Relaxed crystal structures

BaTeI (Immm), relaxed in r2SCAN+rVV10:
{"group": "Immm", "cell": {"a": 4.86, "b": 6.635, "c": 16.112}, "sites": [["Ba", "4i", 0, 0, 0.3628], ["Te", "4g", 0, 0.2895, 0], ["I", "4j", 0.5, 0, 0.207]]}

CsCuTe (Cmcm), relaxed in r2SCAN+rVV10:
{"group": "Cmcm", "cell": {"a": 7.609, "b": 8.725, "c": 7.087}, "sites": [["Cs", "4c", 0, 0.6374, 0.25], ["Cu", "4a", 0, 0, 0], ["Te", "4c", 0, 0.1907, 0.25]]}

CsAgTe (P4/nmm), relaxed in r2SCAN:
{"group": "P4/nmm", "origin": 2, "cell": {"a": 5.047, "c": 8.479}, "sites": [["Ag", "2a", 0.75, 0.25, 0], ["Te", "2c", 0.25, 0.25, 0.1817], ["Cs", "2c", 0.25, 0.25, 0.6665]]}

LaTeF (P63/mmc), relaxed in r2SCAN+rVV10:
{"group": "P6_3/mmc", "cell": {"a": 4.293, "c": 9.021}, "sites": [["La", "2c", "1/3", "2/3", 0.25], ["F", "2d", "1/3", "2/3", 0.75], ["Te", "2a", 0, 0, 0]]}

CsAgTe (C2/m), relaxed in r2SCAN+rVV10:
{"group": "C2/m", "cell": {"a": 14.421, "b": 4.731, "c": 6.728, "beta": 101.31}, "sites": [["Cs", "4i", 0.0936, 0, 0.2967], ["Ag", "4i", 0.2167, 0, 0.8959], ["Te", "4i", 0.3747, 0, 0.2378]]}

GaTeI (P21/c), relaxed in r2SCAN:
{"group": "P2_1/c", "cell": {"a": 8.657, "b": 7.367, "c": 8.021, "beta": 119.06}, "sites": [["Ga", "4e", 0.0466, 0.1959, 0.1405], ["Te", "4e", 0.8462, 0.1468, 0.764], ["I", "4e", 0.3302, 0.3714, 0.2309]]}

GaTeI (Pbca), relaxed in r2SCAN:
{"group": "Pbca", "cell": {"a": 17.731, "b": 7.292, "c": 6.931}, "sites": [["Ga", "8c", 0.3053, 0.0902, 0.3598], ["Te", "8c", 0.3214, 0.0649, 0.743], ["I", "8c", 0.4248, 0.9388, 0.2351]]}

InTeI (Pmn21), relaxed in r2SCAN+rVV10:
{"group": "Pmn2_1", "cell": {"a": 4.374, "b": 8.62, "c": 6.228}, "sites": [["In", "2a", 0, 0.119, 0.04], ["Te", "2a", 0, 0.8339, 0.2583], ["I", "2a", 0, 0.3695, 0.3036]]}
